Relaxed structures from a DFT study of a Si dangling bond (backed by two Si and one O) near the interface of SiO2 on Si(001) under 1.5% biaxial compression

They can include metastable forms and reference structures, such as a clean host or a free molecule. Learned potentials proposed many of the starting structures, and made any amorphous part.

A periodic cell (H5O69Si133, charge -1), relaxed in r2SCAN:
207
Lattice="10.7253 0 0 0 10.7253 0 0.5164 0.1638 30.357" pbc="T T T"
O 2.795 8.007 0.162
O 8.217 2.632 0.251
Si 1.622 6.957 0.645
Si 4.237 3.992 0.661
Si 3.916 9.108 0.67
Si 7.156 1.496 0.793
Si 9.367 3.67 0.814
Si 7.432 7.273 0.757
Si 9.125 9.028 0.832
Si 0.793 0.544 1.045
Si 2.776 5.317 1.926
Si 8.268 5.407 1.972
Si 5.561 8.041 1.981
Si 2.825 10.693 2.009
Si 0.169 2.529 2.114
Si 5.572 2.689 2.053
Si 0.143 8.082 2.059
Si 8.219 10.687 2.176
Si 4.198 6.64 3.32
Si 4.187 1.31 3.367
Si 1.475 3.993 3.375
Si 6.907 4.07 3.394
Si 9.61 6.648 3.436
Si 1.529 9.361 3.436
Si 9.55 1.292 3.536
Si 6.767 9.402 3.471
Si 2.842 2.662 4.742
Si 8.192 2.685 4.813
Si 0.19 5.314 4.82
Si 5.516 5.347 4.765
Si 2.864 7.975 4.759
Si 8.192 8.016 4.75
Si 0.183 10.668 4.837
Si 5.473 10.741 4.841
Si 4.181 3.997 6.139
Si 1.508 1.325 6.161
Si 6.846 1.347 6.185
Si 9.553 3.993 6.186
Si 1.531 6.665 6.171
Si 6.857 6.692 6.152
Si 4.15 9.349 6.167
Si 9.529 9.338 6.167
Si 5.51 2.679 7.545
Si 2.856 5.33 7.546
Si 8.199 5.342 7.526
Si 0.162 8.007 7.523
Si 5.514 8.033 7.534
Si 2.819 10.699 7.539
Si 8.202 10.71 7.533
Si 0.162 2.643 7.551
Si 4.16 1.332 8.891
Si 9.535 1.313 8.935
Si 1.51 3.983 8.911
Si 6.864 4.01 8.919
Si 4.185 6.688 8.928
Si 9.552 6.669 8.897
Si 1.473 9.36 8.912
Si 6.845 9.384 8.908
Si 8.193 8.013 10.238
Si 2.85 2.66 10.294
Si 8.19 2.665 10.31
Si 5.535 5.349 10.299
Si 10.889 5.319 10.267
Si 2.823 8.035 10.293
Si 5.492 10.744 10.267
Si 10.875 10.693 10.303
Si 9.496 9.337 11.63
Si 4.154 9.422 11.65
Si 1.513 1.315 11.659
Si 6.793 1.357 11.68
Si 4.2 4.005 11.675
Si 9.559 4.006 11.674
Si 1.502 6.644 11.65
Si 6.884 6.694 11.663
Si 10.914 2.653 13.021
Si 2.887 5.349 13.049
Si 10.807 7.94 12.967
Si 5.523 8.081 12.963
Si 8.104 10.658 12.966
Si 5.497 2.712 13.136
Si 8.222 5.35 13.058
Si 2.834 10.74 13.087
Si 9.461 1.28 14.24
Si 1.425 9.273 14.267
Si 1.563 3.975 14.406
Si 4.245 6.772 14.371
Si 6.798 9.363 14.433
Si 4.154 1.364 14.539
Si 6.883 4.086 14.498
Si 9.531 6.675 14.486
Si 10.746 10.571 15.551
Si 8.25 2.623 15.714
Si 2.787 8.046 15.678
Si 10.95 5.31 15.763
Si 5.72 5.668 15.83
Si 8.16 8.05 15.827
Si 3.028 2.898 15.941
Si 5.5 10.717 15.865
O 1.098 0.86 16.265
Si 9.961 3.596 16.962
Si 4.196 4.536 17.049
Si 7.154 1.119 17.126
Si 1.788 6.464 17.066
Si 3.918 9.484 17.09
Si 9.301 9.595 17.095
Si 0.822 1.968 17.415
O 2.341 2.553 17.457
Si 6.825 7.023 17.472
O 3.004 5.518 17.613
O 8.238 10.724 17.64
H 3.004 10.419 17.801
H 9.577 3.962 18.334
O 4.962 3.947 18.356
O 1.126 7.112 18.404
O 9.871 8.859 18.446
O 6.654 1.922 18.458
Si 5.274 8.402 18.603
O 10.981 1.172 18.708
Si 6.237 3.335 19.116
O 7.494 4.361 19.15
O 9.468 6.302 19.167
Si 10.507 7.549 19.162
Si 7.887 5.932 19.355
O 5.862 9.698 19.457
O 4.681 7.385 19.763
Si 10.699 1.238 20.294
O 5.772 3.088 20.627
O 9.121 1.198 20.701
O 10.918 7.977 20.664
O 0.604 2.618 20.808
O 4.479 0.82 20.946
O 7.61 6.263 20.938
Si 5.489 10.288 20.924
O 0.662 10.634 20.919
O 3.169 3.039 21.191
Si 4.594 2.358 21.447
Si 4.457 7.557 21.366
Si 10.737 9.3 21.57
O 6.844 10.807 21.603
O 1.439 4.936 21.673
O 2.934 7.17 21.722
Si 8.414 0.255 21.826
Si 1.682 3.326 21.765
O 4.774 9.097 21.758
O 9.139 9.534 21.754
O 5.426 6.609 22.235
Si 6.93 6.051 22.403
Si 2.215 6.014 22.589
O 6.891 4.495 22.86
O 5.051 2.522 22.994
O 0.716 9.102 22.991
O 1.438 2.711 23.235
O 8.614 0.88 23.294
O 3.353 5.189 23.39
O 7.669 6.894 23.575
O 1.227 6.64 23.688
Si 6.077 3.47 23.827
H 1.873 3.082 24.01
Si 0.647 8.052 24.208
O 7.068 2.511 24.649
Si 7.92 1.144 24.726
O 9.864 7.796 24.659
O 5.254 4.343 24.912
Si 3.8 5.037 24.93
Si 8.44 7.147 24.982
O 6.966 10.614 25.143
O 1.506 8.652 25.402
O 2.671 4.057 25.556
O 3.87 6.465 25.661
O 9.117 1.362 25.773
O 8.59 5.739 25.774
O 7.716 8.212 25.959
O 5.223 8.713 26.063
Si 6.677 9.422 26.215
H 2.891 10.562 26.293
O 0.636 2.662 26.397
Si 2.103 9.397 26.703
Si 4.346 7.539 26.78
Si 9.887 2.202 26.909
Si 1.923 3.502 26.881
O 9.075 3.56 27.239
Si 8.755 5.144 27.277
O 3.061 8.282 27.416
O 0.885 9.853 27.647
O 2.926 2.511 27.652
O 6.799 10.069 27.694
O 5.068 4.046 27.78
O 1.562 4.775 27.801
O 5.169 6.723 27.909
O 9.957 5.962 28.02
O 7.375 5.327 28.078
O 10.03 1.21 28.168
O 5.191 1.396 28.181
Si 4.326 2.735 28.415
Si 5.813 5.335 28.447
Si 10.922 10.739 28.812
Si 6.043 0.19 28.855
Si 0.533 5.448 28.857
O 1.346 0.703 29.72
O 1.322 6.608 29.655
H 7.574 7.152 29.708
O 9.97 9.737 29.657
O 5.058 9.921 29.655
O 7.129 0.857 29.833
O 10.742 4.308 29.862
O 4.058 3.065 29.98
O 5.615 5.198 30.051

A periodic cell (H5O69Si133, net moment 1 μB), relaxed in r2SCAN:
207
Lattice="10.7253 0 0 0 10.7253 0 0.5164 0.1638 30.357" pbc="T T T"
O 2.781 8.035 0.146
O 8.197 2.651 0.231
Si 4.293 4.026 0.631
Si 1.622 6.966 0.614
Si 3.904 9.138 0.635
Si 1.429 1.308 0.774
Si 7.14 1.512 0.774
Si 9.329 3.708 0.79
Si 7.386 7.267 0.764
Si 9.056 8.996 0.805
Si 2.772 5.316 1.882
Si 8.236 5.423 1.969
Si 0.121 8.071 2.023
Si 5.527 8.06 1.964
Si 2.829 10.697 2.033
Si 5.578 2.708 2.053
Si 0.083 2.576 2.16
Si 8.18 10.688 2.154
Si 4.174 6.643 3.297
Si 4.185 1.344 3.378
Si 1.479 4.013 3.369
Si 6.894 4.085 3.402
Si 9.583 6.671 3.422
Si 1.467 9.389 3.419
Si 9.518 1.257 3.547
Si 6.746 9.403 3.461
Si 2.828 2.68 4.748
Si 2.836 7.997 4.71
Si 8.169 8.028 4.748
Si 5.463 0.025 4.834
Si 8.18 2.692 4.799
Si 0.173 5.335 4.801
Si 5.495 5.366 4.762
Si 0.163 10.676 4.866
Si 4.166 4.017 6.141
Si 1.517 6.69 6.148
Si 6.837 6.703 6.15
Si 4.123 9.357 6.144
Si 1.497 1.344 6.166
Si 6.834 1.363 6.179
Si 9.54 4.002 6.17
Si 9.502 9.342 6.176
Si 0.146 2.662 7.549
Si 5.496 2.694 7.541
Si 8.183 5.348 7.517
Si 2.839 5.353 7.536
Si 0.145 8.011 7.521
Si 5.49 8.046 7.524
Si 2.807 10.707 7.532
Si 8.18 10.723 7.535
Si 4.149 1.341 8.886
Si 9.519 1.328 8.931
Si 1.496 4.004 8.905
Si 6.851 4.021 8.917
Si 4.169 6.702 8.925
Si 9.536 6.672 8.893
Si 1.459 9.369 8.907
Si 6.82 9.396 8.905
Si 8.174 8.02 10.23
Si 2.837 2.674 10.285
Si 8.176 2.678 10.31
Si 10.874 5.33 10.269
Si 5.521 5.361 10.294
Si 2.809 8.047 10.292
Si 10.86 10.704 10.298
Si 5.476 10.756 10.269
Si 9.48 9.345 11.623
Si 1.5 1.327 11.651
Si 6.78 1.368 11.68
Si 4.187 4.015 11.67
Si 9.546 4.015 11.676
Si 1.489 6.655 11.65
Si 6.87 6.703 11.66
Si 4.14 9.432 11.651
Si 10.902 2.661 13.019
Si 2.875 5.359 13.047
Si 10.794 7.952 12.966
Si 5.511 8.09 12.962
Si 8.092 10.667 12.962
Si 5.484 2.723 13.134
Si 8.208 5.361 13.057
Si 2.819 10.753 13.083
Si 9.451 1.286 14.238
Si 1.414 9.285 14.266
Si 1.554 3.984 14.404
Si 4.236 6.779 14.371
Si 6.789 9.371 14.432
Si 4.142 1.374 14.537
Si 6.871 4.096 14.497
Si 9.519 6.685 14.485
Si 10.736 10.58 15.556
Si 8.242 2.632 15.71
Si 2.782 8.058 15.675
Si 10.94 5.319 15.76
Si 5.711 5.676 15.832
Si 8.151 8.061 15.829
Si 3.019 2.907 15.942
Si 5.491 10.727 15.86
O 1.085 0.874 16.263
Si 9.951 3.604 16.961
Si 7.143 1.13 17.124
Si 4.186 4.545 17.053
Si 1.779 6.477 17.061
Si 3.913 9.497 17.091
Si 9.292 9.604 17.102
Si 0.813 1.976 17.421
O 2.331 2.563 17.456
Si 6.817 7.031 17.472
O 2.992 5.528 17.606
O 8.227 10.736 17.637
H 2.993 10.435 17.791
H 9.557 3.975 18.328
O 4.949 3.96 18.363
O 1.118 7.131 18.393
O 6.639 1.934 18.451
O 9.858 8.871 18.455
Si 5.266 8.413 18.608
O 10.98 1.179 18.716
Si 6.224 3.342 19.12
O 7.481 4.368 19.151
O 9.466 6.309 19.159
Si 10.503 7.559 19.164
Si 7.887 5.937 19.35
O 5.866 9.695 19.471
O 4.656 7.392 19.753
Si 10.709 1.233 20.305
O 5.762 3.086 20.63
O 9.132 1.182 20.716
O 10.923 7.977 20.666
O 0.61 2.612 20.824
O 7.617 6.273 20.933
Si 5.506 10.271 20.95
O 0.682 10.63 20.923
O 4.499 0.805 20.982
O 3.174 3.021 21.238
Si 4.45 7.541 21.36
Si 4.607 2.346 21.472
Si 10.767 9.297 21.584
O 6.867 10.777 21.631
O 1.434 4.925 21.711
O 2.929 7.159 21.732
Si 1.681 3.313 21.793
O 4.795 9.07 21.773
O 9.174 9.53 21.799
Si 8.435 0.244 21.851
O 5.41 6.559 22.202
Si 6.924 6.037 22.385
Si 2.225 6.004 22.612
O 6.926 4.48 22.848
O 5.091 2.509 23.012
O 0.77 9.09 22.996
O 8.641 0.887 23.314
O 1.423 2.695 23.262
O 3.368 5.17 23.397
O 7.62 6.894 23.574
O 1.274 6.641 23.742
Si 6.119 3.466 23.829
H 1.885 3.052 24.028
Si 0.646 8.049 24.216
O 9.843 7.782 24.582
Si 7.953 1.149 24.746
O 7.112 2.524 24.675
O 5.297 4.355 24.907
Si 3.837 5.032 24.927
Si 8.431 7.139 24.952
O 6.994 10.623 25.161
O 1.402 8.662 25.477
O 2.728 4.042 25.58
O 8.607 5.73 25.746
O 3.893 6.464 25.655
O 9.142 1.34 25.819
O 7.732 8.198 25.958
O 5.237 8.729 26.039
Si 6.7 9.415 26.205
H 2.863 10.563 26.271
O 0.676 2.649 26.407
Si 2.096 9.401 26.728
Si 4.367 7.553 26.755
Si 9.926 2.202 26.925
Si 1.959 3.496 26.887
O 9.115 3.565 27.244
Si 8.782 5.148 27.247
O 3.082 8.288 27.402
O 2.954 2.514 27.694
O 5.102 4.086 27.741
O 6.816 10.034 27.704
O 1.585 4.762 27.813
O 0.966 9.876 27.774
O 5.206 6.759 27.893
O 9.981 5.973 27.991
O 5.254 1.415 28.096
O 7.413 5.343 28.068
O 10.102 1.248 28.22
Si 4.4 2.754 28.363
Si 5.849 5.37 28.417
Si 6.053 0.2 28.817
Si 0.544 5.456 28.836
Si 10.894 10.724 28.884
O 1.323 6.626 29.629
O 9.874 9.719 29.636
O 5.017 9.985 29.629
H 7.606 7.196 29.689
O 7.118 0.865 29.822
O 4.2 3.06 29.944
O 10.742 4.335 29.866
O 1.204 0.567 29.984
O 5.654 5.242 30.028

A periodic cell (H5O69Si133, net moment 1 μB), relaxed in r2SCAN:
207
Lattice="10.7253 0 0 0 10.7253 0 0.5164 0.1638 30.357" pbc="T T T"
O 2.785 8.001 0.148
O 8.204 2.629 0.228
Si 4.235 3.994 0.646
Si 1.616 6.944 0.624
Si 3.925 9.083 0.637
Si 7.141 1.495 0.772
Si 9.336 3.687 0.776
Si 7.425 7.271 0.752
Si 9.105 9.019 0.826
Si 1.025 0.805 1.042
Si 2.771 5.315 1.912
Si 5.571 2.693 2.039
Si 8.256 5.411 1.96
Si 5.556 8.035 1.97
Si 0.141 8.063 2.048
Si 2.877 10.644 2.045
Si 0.097 2.585 2.16
Si 8.193 10.69 2.168
Si 4.191 6.633 3.313
Si 4.198 1.331 3.381
Si 1.49 4.005 3.387
Si 6.899 4.072 3.388
Si 9.596 6.652 3.431
Si 1.503 9.357 3.446
Si 6.759 9.394 3.467
Si 9.527 1.268 3.555
Si 2.86 7.973 4.747
Si 2.837 2.662 4.756
Si 8.18 2.689 4.81
Si 0.179 5.32 4.818
Si 5.511 5.348 4.764
Si 8.181 8.014 4.752
Si 5.472 10.737 4.842
Si 0.177 10.668 4.858
Si 4.179 4.001 6.144
Si 1.504 1.327 6.173
Si 6.842 1.349 6.186
Si 9.544 3.993 6.184
Si 1.527 6.669 6.167
Si 6.848 6.69 6.154
Si 4.141 9.347 6.163
Si 9.518 9.332 6.174
Si 5.506 2.68 7.548
Si 2.853 5.334 7.547
Si 8.193 5.341 7.528
Si 0.157 8.004 7.526
Si 5.507 8.033 7.535
Si 2.817 10.696 7.543
Si 8.194 10.711 7.536
Si 0.154 2.649 7.554
Si 4.158 1.331 8.894
Si 9.529 1.315 8.937
Si 1.506 3.988 8.912
Si 6.861 4.011 8.924
Si 4.181 6.69 8.932
Si 9.547 6.666 8.9
Si 1.47 9.359 8.915
Si 6.836 9.385 8.91
Si 8.187 8.012 10.238
Si 2.847 2.663 10.294
Si 8.187 2.667 10.314
Si 10.886 5.32 10.272
Si 5.532 5.35 10.302
Si 2.82 8.036 10.297
Si 5.489 10.745 10.272
Si 10.87 10.694 10.304
Si 9.491 9.337 11.63
Si 1.51 1.316 11.658
Si 6.789 1.359 11.684
Si 4.197 4.006 11.677
Si 9.556 4.006 11.679
Si 1.499 6.645 11.654
Si 6.881 6.694 11.666
Si 4.151 9.422 11.654
Si 10.911 2.652 13.023
Si 10.804 7.942 12.969
Si 5.521 8.081 12.966
Si 8.1 10.658 12.966
Si 5.494 2.714 13.138
Si 2.884 5.349 13.052
Si 8.219 5.351 13.061
Si 2.83 10.742 13.088
Si 9.459 1.278 14.241
Si 1.423 9.274 14.268
Si 1.561 3.975 14.408
Si 4.244 6.771 14.373
Si 6.797 9.363 14.435
Si 4.152 1.365 14.54
Si 6.881 4.087 14.501
Si 9.528 6.676 14.488
Si 10.745 10.572 15.555
Si 8.25 2.623 15.714
Si 2.787 8.047 15.678
Si 10.947 5.31 15.764
Si 5.718 5.668 15.834
Si 8.16 8.052 15.83
Si 3.027 2.897 15.944
Si 5.499 10.718 15.864
O 1.096 0.868 16.257
Si 9.959 3.595 16.965
Si 7.151 1.121 17.128
Si 4.194 4.536 17.054
Si 1.786 6.467 17.066
Si 3.916 9.488 17.09
Si 9.301 9.597 17.102
Si 0.821 1.966 17.419
O 2.34 2.553 17.458
Si 6.824 7.024 17.472
O 3 5.518 17.61
O 8.235 10.726 17.638
H 2.998 10.424 17.792
H 9.567 3.964 18.333
O 4.959 3.949 18.36
O 1.125 7.118 18.399
O 6.651 1.925 18.456
O 9.867 8.861 18.452
Si 5.272 8.406 18.604
O 10.984 1.161 18.706
Si 6.234 3.335 19.12
O 7.49 4.363 19.151
O 9.469 6.301 19.163
Si 10.507 7.55 19.165
Si 7.89 5.931 19.355
O 5.863 9.696 19.461
O 4.669 7.385 19.753
Si 10.704 1.228 20.294
O 5.77 3.084 20.63
O 9.126 1.183 20.7
O 10.922 7.973 20.667
O 0.605 2.612 20.802
O 7.615 6.268 20.936
Si 5.496 10.277 20.935
O 0.673 10.628 20.923
O 4.488 0.811 20.964
O 3.171 3.03 21.203
Si 4.451 7.547 21.358
Si 4.599 2.352 21.456
Si 10.752 9.295 21.578
O 6.855 10.787 21.616
O 1.433 4.926 21.687
O 2.929 7.16 21.719
Si 8.424 0.245 21.833
Si 1.68 3.315 21.767
O 4.78 9.082 21.761
O 9.157 9.528 21.778
O 5.415 6.583 22.215
Si 6.924 6.044 22.392
Si 2.222 6.003 22.592
O 6.907 4.488 22.853
O 5.063 2.519 23.002
O 0.742 9.089 22.995
O 1.429 2.693 23.235
O 8.627 0.885 23.297
O 3.365 5.173 23.383
O 7.635 6.895 23.577
O 1.26 6.633 23.716
Si 6.094 3.468 23.824
H 1.884 3.053 24.003
Si 0.647 8.039 24.209
O 9.856 7.767 24.62
Si 7.928 1.143 24.724
O 7.086 2.516 24.658
O 5.277 4.348 24.913
Si 3.818 5.03 24.918
Si 8.43 7.141 24.966
O 6.967 10.615 25.134
O 1.444 8.649 25.445
O 2.7 4.042 25.557
O 3.873 6.457 25.654
O 9.113 1.34 25.797
O 8.575 5.736 25.77
O 7.733 8.214 25.958
O 5.233 8.705 26.045
Si 6.685 9.419 26.195
H 2.894 10.553 26.252
O 0.638 2.666 26.372
Si 2.114 9.398 26.7
Si 4.355 7.535 26.761
Si 9.895 2.206 26.899
Si 1.924 3.501 26.862
O 9.081 3.559 27.24
Si 8.746 5.141 27.265
O 3.078 8.285 27.406
O 2.902 2.508 27.671
O 0.956 9.883 27.712
O 6.797 10.065 27.682
O 5.054 4.046 27.781
O 1.556 4.777 27.781
O 5.175 6.726 27.902
O 9.942 5.961 28.022
O 7.373 5.314 28.085
O 10.076 1.242 28.184
O 5.181 1.397 28.176
Si 4.314 2.734 28.408
Si 5.809 5.335 28.435
Si 6.037 0.186 28.83
Si 0.528 5.444 28.834
Si 10.946 10.768 28.833
O 1.309 6.603 29.644
O 5.046 9.921 29.635
H 7.612 7.186 29.687
O 9.996 9.78 29.689
O 1.348 0.731 29.789
O 7.119 0.842 29.825
O 10.754 4.297 29.851
O 4.05 3.056 29.982
O 5.61 5.203 30.045

A periodic cell (H5O69Si133, charge +1), relaxed in r2SCAN:
207
Lattice="10.7253 0 0 0 10.7253 0 0.5164 0.1638 30.357" pbc="T T T"
O 8.228 2.649 0.232
O 2.779 7.998 0.157
Si 1.573 6.966 0.596
Si 3.955 9.042 0.65
Si 1.736 1.511 0.685
Si 7.125 1.532 0.719
Si 9.375 3.71 0.745
Si 7.449 7.314 0.683
Si 4.05 3.932 0.785
Si 9.137 9.077 0.772
Si 8.275 5.45 1.899
Si 5.55 2.677 2.033
Si 2.687 5.367 1.979
Si 5.59 8.018 1.972
Si 0.123 8.093 2.029
Si 2.941 10.715 1.979
Si 0.215 2.656 2.092
Si 8.171 10.711 2.112
Si 6.9 4.116 3.323
Si 4.214 6.645 3.31
Si 4.227 1.328 3.418
Si 9.605 1.266 3.436
Si 9.588 6.678 3.412
Si 1.496 9.442 3.365
Si 1.472 4.048 3.466
Si 6.779 9.408 3.453
Si 8.243 2.72 4.695
Si 8.194 8.038 4.744
Si 2.878 8.05 4.676
Si 2.858 2.682 4.769
Si 0.159 5.378 4.843
Si 5.53 5.359 4.758
Si 0.192 10.7 4.835
Si 5.516 10.745 4.853
Si 6.911 1.39 6.13
Si 4.207 4.021 6.145
Si 1.553 6.739 6.128
Si 6.86 6.714 6.145
Si 1.513 1.351 6.167
Si 9.536 4.013 6.165
Si 4.154 9.372 6.153
Si 9.538 9.357 6.155
Si 0.161 2.679 7.539
Si 5.556 2.7 7.52
Si 2.871 5.382 7.516
Si 8.196 5.36 7.521
Si 0.182 8.04 7.515
Si 5.516 8.053 7.526
Si 2.832 10.721 7.534
Si 8.223 10.744 7.516
Si 9.549 1.341 8.932
Si 4.193 1.355 8.868
Si 1.522 4.028 8.884
Si 6.876 4.033 8.924
Si 4.196 6.714 8.928
Si 9.569 6.688 8.879
Si 1.49 9.386 8.915
Si 6.854 9.416 8.887
Si 8.205 8.037 10.216
Si 2.873 2.696 10.262
Si 8.206 2.689 10.312
Si 0.179 5.347 10.261
Si 5.544 5.372 10.298
Si 2.837 8.059 10.296
Si 10.889 10.72 10.301
Si 5.509 10.767 10.262
Si 1.538 1.348 11.639
Si 4.173 9.445 11.649
Si 9.508 9.356 11.62
Si 6.807 1.379 11.68
Si 4.21 4.028 11.671
Si 9.578 4.03 11.672
Si 1.515 6.667 11.653
Si 6.902 6.72 11.653
Si 10.937 2.676 13.014
Si 10.819 7.963 12.968
Si 5.542 8.102 12.962
Si 8.12 10.676 12.96
Si 5.51 2.736 13.133
Si 2.899 5.369 13.052
Si 8.238 5.377 13.053
Si 2.85 10.77 13.078
Si 9.485 1.297 14.23
Si 1.443 9.3 14.261
Si 1.58 3.993 14.412
Si 4.265 6.791 14.371
Si 6.82 9.381 14.434
Si 4.169 1.389 14.539
Si 6.901 4.11 14.495
Si 9.547 6.693 14.492
Si 10.762 10.59 15.555
Si 8.275 2.642 15.703
Si 2.804 8.069 15.673
Si 10.963 5.321 15.771
Si 5.736 5.685 15.836
Si 8.177 8.068 15.835
Si 5.52 10.741 15.857
Si 3.04 2.913 15.954
O 1.106 0.886 16.267
Si 9.976 3.604 16.977
Si 7.173 1.146 17.122
Si 4.21 4.555 17.06
Si 1.801 6.489 17.067
Si 3.935 9.515 17.08
Si 9.318 9.614 17.106
Si 0.838 1.97 17.445
O 2.354 2.567 17.466
Si 6.84 7.043 17.482
O 3.017 5.543 17.607
O 8.255 10.75 17.634
H 3.016 10.455 17.777
H 9.557 3.984 18.334
O 6.674 1.958 18.444
O 4.977 3.979 18.37
O 1.139 7.14 18.4
O 9.883 8.883 18.459
Si 5.285 8.434 18.598
O 11.021 1.149 18.735
Si 6.251 3.359 19.127
O 7.502 4.391 19.179
O 9.484 6.323 19.173
Si 10.524 7.571 19.172
Si 7.906 5.958 19.378
O 5.875 9.716 19.47
O 4.666 7.409 19.735
Si 10.718 1.218 20.32
O 5.787 3.088 20.634
O 9.133 1.175 20.711
O 10.937 7.982 20.679
O 0.608 2.611 20.819
Si 5.496 10.291 20.944
O 4.49 0.825 20.975
O 7.644 6.296 20.967
O 0.672 10.627 20.989
O 3.183 3.054 21.198
Si 4.447 7.559 21.338
Si 4.607 2.367 21.457
Si 10.739 9.282 21.613
O 6.851 10.8 21.641
O 1.425 4.918 21.74
O 2.933 7.145 21.705
Si 8.425 0.24 21.841
Si 1.692 3.307 21.776
O 4.77 9.091 21.757
O 9.14 9.514 21.784
O 5.41 6.592 22.191
Si 6.916 6.069 22.403
Si 2.26 5.991 22.604
O 6.904 4.514 22.872
O 5.068 2.537 23.009
O 0.673 9.042 23.057
O 1.469 2.645 23.233
O 8.651 0.868 23.314
O 3.416 5.14 23.365
O 7.563 6.922 23.63
Si 6.105 3.477 23.83
O 1.383 6.636 23.788
H 1.956 2.982 23.99
Si 0.629 7.976 24.258
O 7.113 2.528 24.649
O 9.874 7.522 24.637
Si 7.909 1.13 24.715
Si 3.834 5.004 24.906
O 5.292 4.323 24.96
Si 8.381 7.125 25.009
O 6.895 10.626 25.077
O 1.298 8.642 25.549
O 2.725 4.006 25.556
O 3.858 6.43 25.647
O 9.041 1.278 25.866
O 8.35 5.752 25.888
O 7.828 8.322 25.958
O 5.297 8.608 26.07
H 2.967 10.473 26.07
O 0.518 2.769 26.229
Si 6.686 9.442 26.164
Si 2.155 9.408 26.668
Si 1.8 3.56 26.785
Si 4.355 7.482 26.763
Si 9.851 2.226 26.875
O 8.994 3.54 27.257
Si 8.595 5.101 27.342
O 3.103 8.288 27.384
O 6.738 10.178 27.618
O 2.635 2.511 27.712
O 1.435 4.872 27.658
O 1.17 10.049 27.772
O 5.083 6.609 27.931
O 4.832 3.911 27.953
O 9.779 5.944 28.111
O 10.212 1.352 28.19
O 7.224 5.134 28.207
O 4.875 1.282 28.34
Si 4.024 2.622 28.488
Si 5.654 5.216 28.504
Si 5.978 0.181 28.83
Si 11.179 5.473 28.797
Si 11.118 0.198 28.861
O 1.265 6.616 29.615
H 7.568 7.21 29.637
O 7.055 0.965 29.738
O 5.162 9.79 29.652
O 10.187 9.929 29.727
O 1.509 0.93 29.819
O 10.806 4.268 29.807
O 5.372 5.076 30.101
O 3.592 2.866 30.155
